Relaxed structures: Fd-3m MgAl2O4(100) on I-42d ZnGeAs2(100)

2 cells of MgAl2O4(100) on 1 of ZnGeAs2(100), with [011] along [010]; the film is strained by −0.8% and −2.1% in the plane and +1.6% along its normal. The learned potential PET-MAD placed the film on the substrate, for up to three pairs of terminations. DFT then relaxed up to 6 Å on each side of the interface, with the rest of the substrate held and the rest of the film rigid, and the same atoms of each slab alone.

The strained slab of Fd-3m MgAl2O4(100) alone (36 Al, 18 Mg and 72 O atoms), relaxed in r2SCAN+rVV10:
126
Lattice="5.655 0 0 0 11.166 0 0 0 33.6" pbc="T T F"
O 0.981 1.139 7.168
O 0.981 6.722 7.168
O 5.196 3.995 7.734
O 5.196 9.578 7.735
Al 0.19 2.435 7.781
Al 0.19 8.018 7.781
Mg 1.085 5.281 8.361
Mg 1.085 10.864 8.361
O 3.015 2.47 9.429
O 3.015 8.053 9.429
O 5.463 2.303 9.544
Al 4.224 3.876 9.469
O 5.463 7.886 9.544
Al 4.223 9.459 9.469
O 2.866 5.243 9.58
O 2.866 10.826 9.58
Al 4.092 1.069 9.824
O 5.417 5.298 9.845
Al 4.092 6.652 9.824
O 5.417 10.881 9.845
Mg 1.456 2.374 10.606
Mg 1.455 7.957 10.606
O 4.125 3.948 11.519
O 4.125 9.531 11.519
O 4.071 0.871 11.631
O 4.071 6.454 11.631
Al 2.704 5.152 11.677
Al 5.548 5.183 11.691
Al 2.704 10.735 11.677
Al 5.548 10.766 11.691
O 1.315 0.86 11.814
O 1.31 3.903 11.793
O 1.315 6.443 11.814
O 1.31 9.486 11.793
Mg 4.14 2.444 12.724
Mg 4.14 8.027 12.724
O 0.036 5.172 13.605
O 2.585 5.172 13.605
O 0.036 10.755 13.605
O 2.585 10.755 13.605
Al 1.31 0.985 13.732
Al 1.31 3.777 13.734
Al 1.31 6.568 13.732
Al 1.31 9.36 13.734
O 0.036 2.381 13.861
O 2.585 2.381 13.861
O 0.036 7.964 13.861
O 2.585 7.964 13.861
Mg 4.138 5.172 14.747
Mg 4.138 10.755 14.747
O 1.31 1.121 15.654
O 1.311 3.641 15.654
O 1.31 6.704 15.654
O 1.311 9.224 15.654
Al 2.725 2.381 15.781
Al 5.552 2.381 15.781
Al 2.725 7.963 15.781
Al 5.552 7.964 15.781
O 4.138 1.12 15.908
O 4.139 3.642 15.907
O 4.138 6.703 15.908
O 4.139 9.225 15.907
Mg 1.31 5.172 16.814
Mg 1.31 10.755 16.814
O 2.864 2.381 17.701
O 5.412 2.381 17.701
O 2.864 7.964 17.701
O 5.412 7.964 17.701
Al 4.138 0.985 17.829
Al 4.138 3.777 17.828
Al 4.138 6.568 17.829
Al 4.138 9.36 17.828
O 2.863 5.172 17.956
O 5.413 5.172 17.956
O 2.863 10.755 17.956
O 5.413 10.755 17.956
Mg 1.31 2.381 18.842
Mg 1.31 7.964 18.842
O 4.139 0.85 19.749
O 4.138 3.912 19.75
O 4.139 6.433 19.749
O 4.138 9.495 19.75
Al 2.724 5.172 19.876
Al 5.552 5.172 19.876
Al 2.724 10.755 19.876
Al 5.552 10.755 19.876
O 1.311 0.85 20.002
O 1.31 3.911 20.003
O 1.311 6.433 20.002
O 1.31 9.494 20.003
Mg 4.079 2.385 20.902
Mg 4.079 7.967 20.902
O 0.031 5.176 21.787
O 2.589 5.171 21.806
O 0.031 10.759 21.787
O 2.589 10.754 21.806
Al 1.331 0.965 21.921
Al 1.298 3.77 21.914
Al 1.331 6.548 21.921
Al 1.298 9.353 21.914
O 0.019 2.307 21.981
O 0.019 7.89 21.981
O 2.549 2.366 22.089
O 2.549 7.949 22.089
Mg 4.144 5.318 22.955
Mg 4.144 10.901 22.955
Al 5.479 2.331 23.793
O 1.185 3.647 23.76
Al 5.479 7.914 23.793
O 1.185 9.23 23.76
O 1.25 1.128 24.05
O 4.235 3.696 24.039
O 1.25 6.711 24.05
O 4.235 9.279 24.039
Al 2.634 2.474 24.128
Al 2.634 8.057 24.128
O 4.051 1.258 24.17
O 4.051 6.841 24.17
Mg 1.208 4.96 25.236
Mg 1.208 10.543 25.236
Al 4.092 4.149 25.776
Al 4.092 9.732 25.776
O 2.531 3.489 25.857
O 2.531 9.072 25.857
O 5.416 4.869 26.429
O 5.416 10.452 26.429

The interface (36 Al, 32 As, 16 Ge, 18 Mg, 72 O and 16 Zn atoms), relaxed in r2SCAN+rVV10:
190
Lattice="5.655 0 0 0 11.166 0 0 0 56" pbc="T T F"
As 1.062 0.611 6.881
As 4.942 9.987 6.984
Ge 2.905 10.941 8.378
Zn 0.352 2.243 8.537
Ge 0.466 8.264 8.453
Zn 2.192 6.415 8.732
As 4.122 1.42 9.74
As 1.391 4.216 9.663
As 4.322 7.1 9.717
As 1.526 9.775 10.01
Ge 5.593 5.573 11.146
Zn 5.608 0.058 11.18
Ge 2.806 2.842 11.18
Zn 2.9 8.329 11.273
As 1.417 1.396 12.612
As 4.241 4.187 12.608
As 1.41 6.979 12.612
As 4.241 9.77 12.616
Ge 2.828 0 14.026
Zn 0 2.792 14.026
Zn 2.828 5.583 14.026
Ge 0 8.374 14.026
As 4.238 1.396 15.44
As 1.414 4.187 15.443
As 4.245 6.979 15.44
As 1.414 9.77 15.436
Zn 0 0 16.853
Ge 2.828 2.792 16.853
Ge 0 5.583 16.853
Zn 2.828 8.374 16.853
As 1.417 1.396 18.267
As 4.241 4.187 18.264
As 1.41 6.979 18.267
As 4.241 9.77 18.271
Ge 2.828 0 19.681
Zn 0 2.792 19.681
Zn 2.828 5.583 19.681
Ge 0 8.374 19.681
As 4.238 1.396 21.095
As 1.414 4.187 21.098
As 4.245 6.979 21.095
As 1.414 9.77 21.091
Zn 0 0 22.508
Ge 2.828 2.792 22.508
Ge 0 5.583 22.508
Zn 2.828 8.374 22.508
As 1.424 1.382 23.946
As 4.26 4.135 23.929
As 1.431 6.982 23.886
As 4.234 9.799 23.902
Zn 2.812 5.54 25.274
Ge 0.066 8.457 25.259
Zn 5.62 2.698 25.416
Ge 2.803 11.123 25.364
As 4.293 7.027 26.53
As 1.332 4.219 26.685
As 1.275 9.93 26.801
As 4.09 1.37 26.935
Zn 2.648 8.182 27.741
Ge 5.64 5.744 28.039
Ge 2.694 2.941 28.227
Zn 5.115 0.151 28.705
As 4.156 4.468 29.445
As 1.609 6.862 29.386
O 1.619 2.132 29.477
O 0.292 10.089 29.848
Al 0.142 2.838 30.161
O 4.24 7.449 30.347
Al 5.653 8.426 30.316
O 4.905 1.382 30.472
Mg 1.168 0.173 31.094
Mg 1.391 5.381 31.429
O 0.407 3.526 31.82
Al 4.114 7.241 32.136
Al 4.179 1.438 32.159
O 3.353 3.009 32.211
O 5.508 8.705 32.153
O 2.892 0.167 32.285
Al 4.377 4.458 32.4
O 5.499 5.941 32.448
O 2.992 8.643 32.366
O 2.976 5.748 32.458
O 5.499 0.174 32.556
Al 4.186 9.92 32.551
Mg 1.688 3.057 33.279
Mg 1.387 8.631 33.336
O 4.204 1.49 34.22
O 4.326 4.564 34.264
O 4.24 7.082 34.282
Al 2.795 0.263 34.415
Al 5.642 0.274 34.409
Al 0.013 5.891 34.382
Al 2.856 5.859 34.388
O 4.201 10.178 34.353
O 1.411 1.547 34.482
O 1.454 4.578 34.49
O 1.422 7.115 34.524
O 1.398 10.172 34.531
Mg 4.258 3.025 35.407
Mg 4.233 8.591 35.437
O 0.143 0.271 36.314
O 2.692 0.271 36.314
O 0.143 5.853 36.314
O 2.692 5.854 36.314
Al 1.417 1.666 36.442
Al 1.417 4.458 36.441
Al 1.417 7.249 36.442
Al 1.417 10.041 36.441
O 0.142 3.062 36.57
O 2.692 3.062 36.57
O 0.142 8.645 36.57
O 2.692 8.645 36.57
Mg 4.245 0.271 37.455
Mg 4.245 5.854 37.455
O 1.418 1.802 38.362
O 1.417 4.322 38.363
O 1.418 7.385 38.362
O 1.417 9.905 38.363
Al 0.003 3.062 38.489
Al 2.831 3.062 38.489
Al 0.003 8.645 38.489
Al 2.831 8.645 38.489
O 4.245 1.801 38.616
O 4.244 4.323 38.616
O 4.245 7.384 38.616
O 4.244 9.906 38.616
Mg 1.417 0.271 39.523
Mg 1.417 5.854 39.523
O 2.97 3.062 40.409
O 5.519 3.062 40.409
O 2.97 8.645 40.409
O 5.519 8.645 40.409
Al 4.245 1.666 40.536
Al 4.245 4.458 40.537
Al 4.245 7.249 40.536
Al 4.245 10.041 40.537
O 2.97 0.271 40.665
O 5.519 0.271 40.665
O 2.97 5.854 40.665
O 5.519 5.854 40.665
Mg 1.417 3.062 41.55
Mg 1.417 8.645 41.55
O 4.244 1.531 42.458
O 4.245 4.593 42.457
O 4.244 7.114 42.458
O 4.245 10.176 42.457
Al 0.004 0.271 42.584
Al 2.831 0.271 42.584
Al 0.004 5.854 42.584
Al 2.831 5.854 42.584
O 1.417 1.531 42.711
O 1.418 4.593 42.711
O 1.417 7.114 42.711
O 1.418 10.176 42.711
Mg 4.185 3.058 43.611
Mg 4.185 8.641 43.611
O 0.138 0.267 44.495
O 2.695 0.272 44.515
O 0.138 5.85 44.495
O 2.695 5.854 44.515
Al 1.405 1.673 44.622
Al 1.437 4.478 44.629
Al 1.405 7.256 44.622
Al 1.437 10.061 44.629
O 0.126 3.136 44.689
O 0.126 8.719 44.689
O 2.655 3.077 44.797
O 2.655 8.66 44.797
Mg 4.25 0.125 45.663
Mg 4.25 5.708 45.663
O 1.292 1.796 46.469
Al 5.585 3.112 46.502
O 1.292 7.379 46.469
Al 5.585 8.695 46.502
O 4.342 1.747 46.747
O 4.342 7.33 46.747
Al 2.741 2.969 46.837
O 1.357 4.315 46.758
Al 2.741 8.552 46.837
O 1.357 9.898 46.758
O 4.157 4.185 46.879
O 4.157 9.768 46.879
Mg 1.315 0.482 47.944
Mg 1.315 6.066 47.944
Al 4.199 1.294 48.484
Al 4.199 6.877 48.484
O 2.638 1.954 48.565
O 2.638 7.537 48.565
O 5.523 0.574 49.138
O 5.523 6.157 49.138
